Relaxed structures from a DFT study of Bi on Se's site in free-standing monolayer 2H-MoSe2

They can include metastable forms and reference structures, such as a clean host or a free molecule. Learned potentials proposed many of the starting structures, and made any amorphous part.

A slab (BiMo36Se71, charge +2, net moment 1 μB), relaxed in r2SCAN+rVV10:
108
Lattice="19.822 0 0 -9.911 17.1663 0 0 0 19" pbc="T T F"
Se -0.002 1.904 7.544
Se 3.301 1.919 7.577
Se 6.61 1.911 7.597
Se 9.91 1.909 7.599
Se 13.214 1.913 7.596
Se 16.522 1.917 7.577
Se -1.663 4.765 7.575
Se 1.662 4.761 7.576
Se 4.958 4.769 7.597
Se 8.26 4.772 7.597
Se 11.564 4.769 7.596
Se 14.861 4.769 7.598
Se -3.306 7.63 7.592
Se -0.001 7.624 7.595
Se 3.308 7.63 7.595
Se 6.612 7.629 7.597
Se 9.909 7.627 7.599
Se 13.212 7.631 7.596
Se -4.959 10.487 7.597
Se -1.653 10.491 7.592
Se 1.656 10.488 7.592
Se 4.957 10.488 7.598
Se 8.259 10.49 7.595
Se 11.564 10.487 7.595
Se -6.609 13.348 7.591
Se 6.612 13.348 7.594
Se 9.91 13.344 7.597
Se -3.303 13.351 7.593
Se 0 13.35 7.596
Se 3.306 13.354 7.593
Se -8.266 16.205 7.575
Se -4.96 16.213 7.596
Se -1.653 16.217 7.592
Se 1.656 16.214 7.593
Se 4.959 16.214 7.598
Se 8.268 16.208 7.576
Mo 0.005 0.036 9.217
Mo 3.283 0.013 9.241
Mo 16.54 0.012 9.242
Mo -1.613 2.846 9.216
Mo 1.609 2.839 9.216
Mo -3.304 5.72 9.25
Mo 0.001 5.696 9.24
Mo -8.26 14.306 9.249
Mo 6.605 0.002 9.253
Mo 13.216 0.006 9.254
Mo 4.949 2.86 9.253
Mo 8.259 2.867 9.259
Mo 11.563 2.864 9.258
Mo 14.875 2.86 9.253
Mo 3.302 5.718 9.252
Mo 6.608 5.723 9.258
Mo 9.914 5.719 9.259
Mo 13.211 5.727 9.257
Mo -4.954 8.578 9.256
Mo -1.654 8.582 9.252
Mo 1.652 8.58 9.253
Mo 4.959 8.578 9.258
Mo 8.26 8.586 9.258
Mo 11.56 8.582 9.257
Mo -6.61 11.447 9.256
Mo -3.306 11.443 9.253
Mo 0.003 11.438 9.252
Mo 3.305 11.447 9.254
Mo 6.61 11.444 9.257
Mo 9.913 11.435 9.257
Mo -4.958 14.301 9.252
Mo -1.653 14.311 9.253
Mo 1.653 14.307 9.253
Mo 4.962 14.3 9.253
Mo 8.263 14.311 9.252
Mo 0.002 17.163 9.254
Se 3.277 1.902 10.902
Se 6.605 1.907 10.914
Se 9.91 1.905 10.916
Se 13.219 1.91 10.915
Se 16.547 1.904 10.903
Se 1.636 4.75 10.902
Se -1.638 4.754 10.902
Se 4.955 4.768 10.914
Se 8.259 4.771 10.92
Se 11.565 4.768 10.92
Se 14.865 4.769 10.912
Se -3.3 7.627 10.914
Se -0.001 7.615 10.902
Se 3.301 7.628 10.914
Se 6.611 7.629 10.919
Se 9.91 7.628 10.917
Se 13.214 7.632 10.918
Se -4.956 10.489 10.913
Se -1.651 10.49 10.912
Se 1.654 10.488 10.913
Se 4.955 10.49 10.915
Se 8.259 10.491 10.92
Se 11.566 10.489 10.918
Se -0.001 13.35 10.909
Se 9.912 13.347 10.91
Se -6.609 13.355 10.914
Se -3.303 13.353 10.912
Se 3.305 13.355 10.914
Se 6.612 13.354 10.915
Se -8.265 16.23 10.902
Se -4.968 16.216 10.902
Se -1.654 16.215 10.914
Se 1.656 16.213 10.914
Se 4.966 16.217 10.902
Se 8.27 16.235 10.902
Bi 0 1.905 11.456

A slab (BiMo36Se71, charge +1, net moment 2 μB), relaxed in r2SCAN+rVV10:
108
Lattice="19.822 0 0 -9.911 17.1663 0 0 0 19" pbc="T T F"
Se 0.003 1.907 7.558
Se 3.305 1.913 7.586
Se 6.606 1.91 7.6
Se 9.909 1.91 7.597
Se 13.214 1.91 7.589
Se 16.521 1.915 7.575
Se -1.657 4.765 7.576
Se 1.66 4.762 7.582
Se 4.958 4.767 7.604
Se 8.258 4.768 7.597
Se 11.561 4.77 7.592
Se 14.865 4.77 7.592
Se -3.306 7.63 7.59
Se 0.002 7.625 7.596
Se 3.308 7.626 7.596
Se 6.608 7.628 7.597
Se 9.91 7.629 7.596
Se 13.213 7.63 7.592
Se -4.958 10.491 7.596
Se -1.653 10.489 7.591
Se 1.654 10.488 7.591
Se 4.959 10.488 7.596
Se 8.261 10.489 7.596
Se 11.562 10.49 7.596
Se 6.612 13.349 7.593
Se 9.913 13.349 7.601
Se -6.609 13.35 7.599
Se -3.307 13.352 7.595
Se -0.001 13.352 7.593
Se 3.307 13.351 7.589
Se -8.264 16.209 7.586
Se -4.959 16.215 7.605
Se -1.655 16.215 7.595
Se 1.652 16.214 7.59
Se 4.961 16.214 7.594
Se 8.27 16.209 7.58
Mo 0.001 0.035 9.224
Mo 13.216 0.003 9.247
Mo 16.54 0.012 9.241
Mo -1.622 2.844 9.218
Mo 1.622 2.843 9.225
Mo 14.872 2.86 9.245
Mo -3.301 5.719 9.246
Mo 0 5.699 9.244
Mo 13.212 5.723 9.25
Mo -1.654 8.581 9.249
Mo 0.001 11.44 9.249
Mo 3.305 11.444 9.25
Mo 1.656 14.307 9.248
Mo 4.96 14.303 9.249
Mo 3.285 0.011 9.253
Mo 6.607 0.003 9.258
Mo 9.912 0 9.251
Mo 4.951 2.86 9.259
Mo 8.257 2.863 9.258
Mo 11.565 2.863 9.251
Mo 3.3 5.718 9.255
Mo 6.61 5.723 9.258
Mo 9.911 5.721 9.254
Mo 1.656 8.581 9.251
Mo 4.957 8.58 9.256
Mo 8.259 8.583 9.255
Mo 11.563 8.583 9.253
Mo 14.865 8.58 9.252
Mo -3.303 11.443 9.252
Mo 6.611 11.445 9.254
Mo 9.911 11.441 9.256
Mo 13.212 11.444 9.257
Mo -8.26 14.309 9.256
Mo -4.958 14.303 9.258
Mo -1.654 14.306 9.252
Mo 8.262 14.31 9.252
Se 3.282 1.904 10.912
Se 6.606 1.907 10.918
Se 9.914 1.907 10.91
Se 13.219 1.908 10.906
Se 16.538 1.904 10.901
Se -1.641 4.753 10.902
Se 1.636 4.753 10.907
Se 4.957 4.771 10.914
Se 8.262 4.769 10.916
Se 11.564 4.768 10.91
Se 14.865 4.769 10.903
Se -3.302 7.626 10.908
Se 0 7.62 10.9
Se 3.302 7.628 10.913
Se 6.609 7.63 10.916
Se 9.912 7.629 10.911
Se 13.214 7.628 10.911
Se -4.954 10.488 10.91
Se -1.65 10.488 10.908
Se 1.653 10.49 10.908
Se 4.956 10.491 10.91
Se 8.259 10.489 10.914
Se 11.563 10.487 10.914
Se 9.91 13.348 10.912
Se -6.608 13.352 10.916
Se -3.303 13.35 10.912
Se 0.003 13.351 10.905
Se 3.306 13.353 10.907
Se 6.609 13.355 10.91
Se -8.267 16.232 10.91
Se -4.962 16.216 10.909
Se -1.65 16.212 10.912
Se 1.656 16.213 10.907
Se 4.965 16.217 10.897
Se 8.266 16.234 10.904
Bi -0.002 1.91 11.442

A slab (BiMo36Se71, charge +1), relaxed in r2SCAN+rVV10:
108
Lattice="19.822 0 0 -9.911 17.1663 0 0 0 19" pbc="T T F"
Se -0.019 1.918 7.557
Se 3.325 1.918 7.558
Se 6.621 1.911 7.591
Se 9.911 1.909 7.601
Se 13.206 1.91 7.601
Se 16.504 1.919 7.592
Se 1.638 4.733 7.621
Se -1.67 4.777 7.591
Se 4.948 4.773 7.621
Se 8.252 4.777 7.609
Se 11.549 4.775 7.601
Se 14.846 4.78 7.593
Se -3.31 7.637 7.6
Se 0.003 7.62 7.619
Se 3.302 7.61 7.636
Se 6.599 7.632 7.629
Se 9.897 7.638 7.616
Se 13.202 7.639 7.6
Se -4.957 10.491 7.6
Se -1.643 10.486 7.605
Se 1.664 10.479 7.626
Se 4.962 10.487 7.64
Se 8.253 10.496 7.629
Se 11.552 10.493 7.608
Se -6.603 13.339 7.59
Se -3.292 13.343 7.591
Se 0.015 13.344 7.61
Se 3.321 13.348 7.627
Se 6.624 13.363 7.637
Se 9.903 13.356 7.621
Se -8.258 16.19 7.558
Se -4.943 16.205 7.587
Se -1.638 16.208 7.591
Se 1.661 16.208 7.606
Se 4.965 16.216 7.62
Se 8.283 16.242 7.622
Mo 3.286 0.01 9.226
Mo 6.62 0 9.245
Mo 0.102 0.066 9.214
Mo 1.644 2.738 9.213
Mo -4.95 14.295 9.245
Mo 9.915 -0.001 9.257
Mo 13.215 0.006 9.265
Mo 16.516 0.047 9.267
Mo 4.957 2.844 9.254
Mo -1.657 2.867 9.257
Mo 8.258 2.863 9.26
Mo 11.557 2.867 9.259
Mo 14.854 2.877 9.253
Mo -0.043 5.701 9.266
Mo 3.289 5.693 9.286
Mo 6.605 5.718 9.279
Mo 9.904 5.725 9.267
Mo 13.199 5.732 9.257
Mo 16.499 5.726 9.252
Mo -1.657 8.581 9.264
Mo 1.649 8.569 9.286
Mo 4.951 8.573 9.296
Mo 8.253 8.587 9.286
Mo 11.556 8.588 9.267
Mo 14.858 8.586 9.258
Mo -6.609 11.445 9.259
Mo -3.3 11.442 9.256
Mo 0.004 11.437 9.271
Mo 3.308 11.442 9.289
Mo 9.913 11.448 9.279
Mo 6.614 11.453 9.296
Mo -8.243 14.313 9.253
Mo -1.648 14.303 9.254
Mo 1.66 14.306 9.272
Mo 4.967 14.315 9.287
Mo 8.277 14.332 9.287
Se 3.311 1.869 10.911
Se 6.614 1.896 10.913
Se 9.911 1.906 10.916
Se 13.209 1.917 10.917
Se 16.502 1.934 10.927
Se 1.594 4.681 10.898
Se 4.954 4.747 10.929
Se -1.684 4.773 10.927
Se 8.261 4.762 10.929
Se 11.557 4.771 10.921
Se 14.847 4.781 10.913
Se -3.315 7.631 10.916
Se -0.014 7.615 10.926
Se 3.291 7.605 10.947
Se 6.607 7.621 10.946
Se 9.912 7.63 10.931
Se 13.209 7.634 10.92
Se -4.954 10.492 10.915
Se -1.656 10.488 10.922
Se 1.648 10.485 10.939
Se 8.267 10.495 10.946
Se 11.569 10.493 10.928
Se -6.594 13.352 10.912
Se -3.3 13.351 10.91
Se -0.001 13.352 10.921
Se 3.307 13.358 10.94
Se 6.623 13.375 10.948
Se 9.93 13.363 10.929
Se -8.222 16.225 10.911
Se -4.956 16.213 10.886
Se -1.649 16.21 10.911
Se 1.653 16.218 10.923
Se 4.961 16.232 10.928
Se 8.307 16.305 10.9
Se 4.957 10.49 10.951
Bi -0.039 1.929 11.443

A slab (BiMo36Se71, net moment 1 μB), relaxed in r2SCAN+rVV10:
108
Lattice="19.822 0 0 -9.911 17.1663 0 0 0 19" pbc="T T F"
Se 0.007 1.916 7.636
Se 3.32 1.909 7.607
Se 6.616 1.906 7.608
Se 9.912 1.906 7.607
Se 13.206 1.906 7.605
Se 16.501 1.904 7.594
Se -1.644 4.753 7.629
Se 1.657 4.77 7.62
Se 4.964 4.775 7.611
Se 8.266 4.772 7.61
Se 11.566 4.772 7.613
Se 14.87 4.77 7.62
Se -3.301 7.621 7.629
Se 0 7.619 7.629
Se 3.306 7.631 7.617
Se 6.612 7.635 7.614
Se 9.917 7.635 7.618
Se 13.219 7.632 7.624
Se -4.957 10.489 7.629
Se -1.655 10.483 7.625
Se 1.649 10.485 7.618
Se 4.956 10.49 7.615
Se 8.264 10.495 7.617
Se 11.566 10.496 7.624
Se -3.308 13.347 7.622
Se -0.005 13.344 7.615
Se 3.299 13.345 7.61
Se 6.606 13.348 7.61
Se -6.612 13.357 7.626
Se 9.914 13.358 7.624
Se -8.264 16.227 7.62
Se -4.957 16.213 7.62
Se -1.653 16.207 7.61
Se 1.646 16.206 7.605
Se 4.948 16.207 7.607
Se 8.252 16.207 7.597
Mo 19.784 0.018 9.249
Mo 3.314 0.023 9.277
Mo 6.613 0 9.269
Mo 16.512 0.006 9.262
Mo 18.145 2.809 9.262
Mo 1.682 2.856 9.279
Mo 4.97 2.865 9.265
Mo 8.265 2.862 9.265
Mo 11.561 2.861 9.266
Mo 14.858 2.853 9.265
Mo 0.016 5.713 9.286
Mo 3.315 5.725 9.271
Mo 6.616 5.726 9.268
Mo 9.915 5.724 9.27
Mo 13.214 5.721 9.276
Mo 16.521 5.712 9.282
Mo -4.953 8.58 9.285
Mo -1.65 8.577 9.285
Mo 1.654 8.581 9.278
Mo 4.959 8.585 9.273
Mo 8.263 8.587 9.274
Mo 11.566 8.586 9.28
Mo -6.608 11.449 9.285
Mo -3.304 11.442 9.282
Mo -0.001 11.44 9.277
Mo 3.302 11.442 9.271
Mo 6.608 11.446 9.272
Mo 9.911 11.449 9.279
Mo -8.262 14.318 9.28
Mo -4.957 14.307 9.28
Mo -1.653 14.303 9.273
Mo 1.649 14.302 9.267
Mo 4.951 14.3 9.266
Mo 8.25 14.31 9.269
Mo -0.001 17.163 9.265
Mo 3.294 17.163 9.262
Se 3.332 1.914 10.942
Se 6.617 1.909 10.924
Se 9.912 1.905 10.923
Se 13.207 1.901 10.923
Se 16.498 1.887 10.936
Se -1.638 4.732 10.93
Se 1.669 4.767 10.941
Se 4.969 4.772 10.924
Se 8.265 4.768 10.925
Se 11.562 4.765 10.928
Se 14.863 4.759 10.93
Se -3.3 7.619 10.942
Se 0.005 7.626 10.938
Se 3.31 7.63 10.932
Se 6.612 7.631 10.929
Se 9.912 7.63 10.931
Se 13.214 7.626 10.937
Se -4.955 10.491 10.941
Se -1.65 10.488 10.938
Se 1.654 10.489 10.933
Se 4.956 10.491 10.929
Se 8.258 10.493 10.933
Se 11.561 10.494 10.938
Se -6.611 13.362 10.939
Se -3.303 13.353 10.935
Se 0 13.351 10.929
Se 3.3 13.35 10.926
Se 6.601 13.354 10.928
Se 9.905 13.361 10.932
Se -4.949 16.218 10.93
Se -1.649 16.213 10.927
Se 1.648 16.21 10.923
Se 4.946 16.21 10.917
Se 8.239 16.227 10.928
Se -8.271 16.253 10.923
Bi 0.018 1.927 11.406

A slab (BiMo36Se71, charge +1, net moment 2 μB), relaxed in HSE06:
108
Lattice="19.6876 0 0 -9.8438 17.05 0 0 0 19" pbc="T T F"
Se 0 1.895 7.561
Se 3.283 1.904 7.585
Se 6.565 1.899 7.604
Se 9.845 1.898 7.61
Se 13.124 1.899 7.606
Se 16.405 1.904 7.587
Se -1.65 4.733 7.587
Se 1.649 4.732 7.586
Se 4.927 4.739 7.608
Se 8.206 4.738 7.609
Se 11.484 4.738 7.61
Se 14.762 4.738 7.61
Se -3.286 7.577 7.606
Se 0 7.574 7.608
Se 3.286 7.577 7.605
Se 6.565 7.578 7.609
Se 9.844 7.578 7.612
Se 13.123 7.578 7.61
Se -4.925 10.417 7.61
Se -1.642 10.418 7.605
Se 1.642 10.418 7.605
Se 4.925 10.418 7.61
Se 8.204 10.417 7.609
Se 11.484 10.417 7.609
Se -6.565 13.257 7.605
Se -3.283 13.26 7.604
Se 0 13.261 7.607
Se 3.283 13.26 7.605
Se 6.565 13.258 7.606
Se 9.844 13.256 7.609
Se -8.211 16.097 7.586
Se -4.925 16.104 7.606
Se -1.64 16.105 7.604
Se 1.641 16.105 7.605
Se 4.925 16.105 7.608
Se 8.211 16.097 7.587
Mo 0 0.032 9.219
Mo 3.261 0.012 9.244
Mo 16.428 0.012 9.245
Mo -1.613 2.826 9.219
Mo 1.613 2.826 9.218
Mo 0 5.659 9.245
Mo 6.562 0.005 9.254
Mo 9.844 0.001 9.257
Mo 13.126 0.004 9.256
Mo 4.917 2.841 9.253
Mo 8.201 2.844 9.26
Mo 11.487 2.844 9.261
Mo 14.771 2.841 9.255
Mo -3.278 5.679 9.255
Mo 3.279 5.679 9.254
Mo 6.566 5.685 9.26
Mo 9.844 5.683 9.262
Mo 13.123 5.685 9.262
Mo -1.644 8.522 9.256
Mo 1.644 8.522 9.255
Mo 4.923 8.522 9.26
Mo 8.203 8.525 9.262
Mo 11.485 8.525 9.262
Mo 14.765 8.522 9.261
Mo -3.282 11.366 9.257
Mo 0 11.363 9.256
Mo 3.282 11.366 9.257
Mo 6.566 11.367 9.261
Mo 9.844 11.364 9.261
Mo 13.122 11.367 9.26
Mo -8.205 14.213 9.253
Mo -4.926 14.207 9.255
Mo -1.643 14.21 9.255
Mo 1.644 14.21 9.256
Mo 4.926 14.207 9.256
Mo 8.205 14.213 9.254
Se 3.263 1.889 10.899
Se 6.559 1.895 10.908
Se 9.844 1.894 10.909
Se 13.129 1.895 10.91
Se 16.426 1.889 10.901
Se -1.626 4.722 10.9
Se 1.627 4.721 10.899
Se 4.924 4.736 10.906
Se 8.204 4.736 10.913
Se 11.484 4.736 10.914
Se 14.765 4.737 10.908
Se -3.279 7.574 10.91
Se 0 7.567 10.896
Se 3.28 7.574 10.908
Se 6.563 7.578 10.913
Se 9.844 7.578 10.913
Se 13.125 7.578 10.914
Se -4.922 10.42 10.909
Se -1.64 10.417 10.907
Se 1.641 10.417 10.907
Se 4.922 10.419 10.909
Se 8.203 10.419 10.914
Se 11.485 10.419 10.913
Se -6.564 13.265 10.908
Se -3.283 13.263 10.906
Se 0 13.261 10.904
Se 3.283 13.262 10.907
Se 6.565 13.264 10.909
Se 9.844 13.26 10.907
Se -8.208 16.122 10.899
Se -4.931 16.108 10.895
Se -1.643 16.104 10.906
Se 1.643 16.104 10.907
Se 4.931 16.108 10.897
Se 8.209 16.122 10.9
Bi 0.001 1.894 11.439

A slab (BiMo36Se71, charge +1), relaxed in HSE06:
108
Lattice="19.6876 0 0 -9.8438 17.05 0 0 0 19" pbc="T T F"
Se -0.016 1.903 7.562
Se 3.301 1.908 7.561
Se 6.575 1.899 7.591
Se 9.843 1.896 7.598
Se 13.117 1.897 7.599
Se 16.392 1.907 7.594
Se -1.658 4.743 7.593
Se 1.626 4.697 7.627
Se 4.911 4.741 7.626
Se 8.192 4.745 7.609
Se 11.468 4.743 7.598
Se 14.745 4.748 7.591
Se -3.287 7.584 7.597
Se 0.004 7.565 7.621
Se 3.279 7.554 7.641
Se 6.552 7.581 7.632
Se 9.827 7.587 7.614
Se 13.11 7.588 7.597
Se -4.924 10.419 7.596
Se -1.631 10.414 7.603
Se 1.654 10.406 7.628
Se 4.929 10.416 7.643
Se 8.195 10.426 7.631
Se 11.471 10.424 7.608
Se -6.56 13.248 7.59
Se -3.269 13.252 7.588
Se 0.017 13.252 7.608
Se 3.3 13.257 7.628
Se 6.582 13.275 7.641
Se 9.834 13.268 7.625
Se -8.205 16.08 7.56
Se -4.908 16.095 7.585
Se -1.627 16.097 7.589
Se 1.65 16.097 7.605
Se 4.934 16.106 7.622
Se 8.23 16.135 7.627
Mo 3.266 0.009 9.218
Mo 6.575 0 9.236
Mo 9.848 -0.002 9.247
Mo 0.109 0.065 9.211
Mo 1.638 2.715 9.211
Mo 11.478 2.848 9.248
Mo 14.752 2.859 9.244
Mo 13.108 5.693 9.246
Mo 16.385 5.687 9.244
Mo 14.757 8.528 9.247
Mo -6.564 11.367 9.25
Mo -3.278 11.364 9.246
Mo -8.187 14.216 9.249
Mo -4.916 14.197 9.235
Mo -1.636 14.205 9.244
Mo 13.126 0.007 9.257
Mo 16.406 0.048 9.264
Mo 4.923 2.823 9.25
Mo 8.202 2.843 9.252
Mo 18.038 2.848 9.255
Mo -0.043 5.66 9.263
Mo 3.265 5.651 9.286
Mo 6.558 5.679 9.274
Mo 9.835 5.687 9.258
Mo -1.646 8.521 9.256
Mo 1.638 8.509 9.281
Mo 4.916 8.515 9.292
Mo 8.196 8.529 9.279
Mo 11.477 8.531 9.257
Mo 0.004 11.359 9.263
Mo 3.286 11.364 9.284
Mo 6.569 11.377 9.292
Mo 9.845 11.372 9.273
Mo 1.649 14.209 9.264
Mo 4.934 14.219 9.282
Mo 8.223 14.238 9.285
Se 3.293 1.849 10.901
Se 6.571 1.881 10.899
Se 9.844 1.893 10.899
Se 13.117 1.906 10.901
Se 16.382 1.924 10.915
Se 1.58 4.646 10.892
Se -1.678 4.743 10.915
Se 4.923 4.713 10.92
Se 8.205 4.729 10.914
Se 11.477 4.739 10.902
Se 14.743 4.75 10.896
Se -3.295 7.58 10.9
Se -0.017 7.564 10.913
Se 3.268 7.552 10.937
Se 6.563 7.57 10.934
Se 9.845 7.578 10.915
Se 13.119 7.583 10.902
Se -4.921 10.42 10.897
Se -1.646 10.416 10.906
Se 1.636 10.414 10.925
Se 4.923 10.419 10.938
Se 8.211 10.423 10.933
Se 11.492 10.421 10.912
Se -6.547 13.259 10.897
Se -3.277 13.26 10.892
Se -0.001 13.262 10.905
Se 3.284 13.268 10.926
Se 6.578 13.285 10.937
Se 9.865 13.272 10.919
Se -8.158 16.114 10.9
Se -4.92 16.101 10.87
Se -1.638 16.099 10.893
Se 1.641 16.108 10.907
Se 4.926 16.124 10.914
Se 8.251 16.2 10.893
Bi -0.044 1.921 11.44

A slab (BiMo36Se71, charge +1), relaxed in HSE06:
108
Lattice="19.6876 0 0 -9.8438 17.05 0 0 0 19" pbc="T T F"
Se -0.001 1.895 7.563
Se 3.28 1.905 7.589
Se 6.563 1.899 7.602
Se 9.843 1.897 7.604
Se 13.121 1.897 7.598
Se 16.403 1.902 7.577
Se -1.649 4.735 7.578
Se 1.649 4.729 7.589
Se 4.926 4.738 7.607
Se 8.204 4.738 7.604
Se 11.482 4.738 7.602
Se 14.762 4.739 7.603
Se -3.286 7.579 7.599
Se 0.001 7.573 7.605
Se 3.286 7.575 7.605
Se 6.564 7.578 7.606
Se 9.843 7.579 7.606
Se 13.122 7.579 7.602
Se -4.925 10.419 7.604
Se -1.642 10.418 7.6
Se 1.643 10.417 7.601
Se 4.925 10.417 7.607
Se 8.204 10.418 7.606
Se 11.483 10.418 7.605
Se -6.567 13.259 7.603
Se -3.283 13.26 7.6
Se 0 13.261 7.602
Se 3.284 13.26 7.601
Se 6.567 13.258 7.604
Se 9.844 13.257 7.607
Se -8.213 16.099 7.589
Se -4.925 16.104 7.603
Se -1.641 16.104 7.6
Se 1.641 16.104 7.6
Se 4.926 16.104 7.604
Se 8.212 16.099 7.588
Mo 0.001 0.038 9.224
Mo 3.264 0.011 9.243
Mo 16.429 0.01 9.242
Mo -1.624 2.83 9.209
Mo 1.609 2.82 9.225
Mo 14.769 2.839 9.247
Mo -3.278 5.682 9.247
Mo 0.004 5.659 9.243
Mo 6.562 0.004 9.251
Mo 9.844 0 9.252
Mo 13.126 0.005 9.25
Mo 4.918 2.842 9.253
Mo 8.201 2.844 9.256
Mo 11.486 2.844 9.254
Mo 3.28 5.677 9.254
Mo 6.565 5.685 9.258
Mo 9.844 5.683 9.256
Mo 13.122 5.685 9.253
Mo -1.645 8.521 9.251
Mo 1.644 8.522 9.253
Mo 4.923 8.522 9.258
Mo 8.203 8.525 9.258
Mo 11.485 8.525 9.256
Mo 14.764 8.522 9.254
Mo -3.282 11.366 9.252
Mo 0 11.363 9.251
Mo 3.282 11.366 9.254
Mo 6.566 11.367 9.258
Mo 9.844 11.364 9.258
Mo 13.122 11.367 9.256
Mo -8.205 14.213 9.254
Mo -4.926 14.207 9.252
Mo -1.643 14.21 9.251
Mo 1.644 14.21 9.251
Mo 4.926 14.207 9.253
Mo 8.207 14.213 9.254
Se 3.265 1.886 10.899
Se 6.561 1.894 10.905
Se 9.845 1.894 10.903
Se 13.128 1.896 10.903
Se 16.424 1.892 10.894
Se -1.629 4.721 10.894
Se 1.627 4.722 10.9
Se 4.925 4.737 10.906
Se 8.205 4.736 10.909
Se 11.484 4.736 10.906
Se 14.764 4.737 10.898
Se -3.281 7.575 10.903
Se -0.001 7.567 10.893
Se 3.28 7.574 10.906
Se 6.564 7.578 10.91
Se 9.845 7.577 10.908
Se 13.125 7.578 10.907
Se -4.922 10.419 10.904
Se -1.641 10.417 10.902
Se 1.64 10.417 10.904
Se 4.922 10.419 10.907
Se 8.204 10.418 10.91
Se 11.485 10.418 10.909
Se -6.563 13.263 10.906
Se -3.282 13.262 10.902
Se 0 13.261 10.9
Se 3.282 13.263 10.904
Se 6.564 13.264 10.906
Se 9.845 13.259 10.906
Se -8.205 16.123 10.898
Se -4.928 16.107 10.894
Se -1.642 16.103 10.902
Se 1.642 16.104 10.902
Se 4.93 16.109 10.892
Se 8.208 16.122 10.9
Bi 0.007 1.892 11.437

A slab (BiMo36Se71, net moment 1 μB), relaxed in HSE06:
108
Lattice="19.6876 0 0 -9.8438 17.05 0 0 0 19" pbc="T T F"
Se 0.006 1.901 7.64
Se 3.296 1.897 7.614
Se 6.571 1.894 7.613
Se 9.845 1.894 7.612
Se 13.117 1.894 7.61
Se 16.39 1.893 7.599
Se -1.632 4.72 7.634
Se 1.647 4.737 7.625
Se 4.931 4.742 7.615
Se 8.21 4.74 7.614
Se 11.489 4.74 7.617
Se 14.77 4.738 7.625
Se -3.278 7.568 7.632
Se 0 7.565 7.633
Se 3.283 7.579 7.62
Se 6.568 7.584 7.617
Se 9.85 7.584 7.621
Se 13.129 7.581 7.626
Se -4.924 10.418 7.631
Se -1.644 10.411 7.628
Se 1.637 10.414 7.62
Se 4.922 10.419 7.618
Se 8.208 10.425 7.62
Se 11.487 10.425 7.627
Se -6.568 13.267 7.629
Se -3.287 13.258 7.625
Se -0.006 13.254 7.619
Se 3.276 13.255 7.613
Se 6.56 13.257 7.613
Se 9.846 13.269 7.627
Se -8.209 16.118 7.624
Se -4.925 16.105 7.625
Se -1.643 16.098 7.615
Se 1.634 16.097 7.61
Se 4.913 16.097 7.61
Se 8.195 16.097 7.6
Mo 19.647 0.014 9.247
Mo 3.29 0.024 9.275
Mo 6.567 0.001 9.266
Mo 16.398 0.004 9.259
Mo 1.67 2.84 9.28
Mo 4.937 2.847 9.263
Mo 8.209 2.843 9.263
Mo 11.483 2.841 9.263
Mo 14.758 2.834 9.263
Mo 18.023 2.79 9.26
Mo 0.017 5.673 9.284
Mo 3.293 5.687 9.268
Mo 6.572 5.688 9.265
Mo 9.848 5.686 9.267
Mo 13.126 5.683 9.272
Mo 16.41 5.673 9.279
Mo -4.919 8.522 9.28
Mo -1.639 8.518 9.281
Mo 1.643 8.523 9.274
Mo 4.925 8.527 9.268
Mo 8.207 8.53 9.269
Mo 11.487 8.529 9.275
Mo -6.564 11.372 9.28
Mo -3.282 11.365 9.278
Mo -0.001 11.362 9.272
Mo 3.279 11.365 9.267
Mo 6.562 11.368 9.268
Mo 9.843 11.372 9.274
Mo -8.206 14.222 9.277
Mo -4.924 14.211 9.276
Mo -1.643 14.207 9.269
Mo 1.637 14.205 9.264
Mo 4.916 14.203 9.262
Mo 8.193 14.213 9.266
Mo -0.002 17.047 9.262
Mo 3.272 17.047 9.259
Se 3.312 1.902 10.934
Se 6.573 1.896 10.915
Se 9.845 1.893 10.913
Se 13.117 1.888 10.913
Se 16.385 1.872 10.926
Se -1.627 4.703 10.923
Se 1.662 4.739 10.934
Se 4.937 4.741 10.914
Se 8.209 4.737 10.915
Se 11.484 4.734 10.918
Se 14.762 4.727 10.92
Se -3.278 7.568 10.931
Se 0.006 7.574 10.927
Se 3.288 7.579 10.921
Se 6.567 7.581 10.918
Se 9.845 7.579 10.92
Se 13.125 7.576 10.926
Se -4.922 10.42 10.928
Se -1.64 10.417 10.927
Se 1.642 10.418 10.922
Se 4.922 10.421 10.918
Se 8.202 10.423 10.921
Se 11.483 10.423 10.926
Se -6.567 13.272 10.928
Se -3.281 13.263 10.924
Se 0 13.26 10.918
Se 3.277 13.26 10.915
Se 6.555 13.263 10.917
Se 9.837 13.27 10.921
Se -8.216 16.141 10.916
Se -4.916 16.108 10.92
Se -1.639 16.103 10.917
Se 1.637 16.1 10.913
Se 4.912 16.099 10.907
Se 8.179 16.114 10.919
Bi 0.019 1.914 11.401
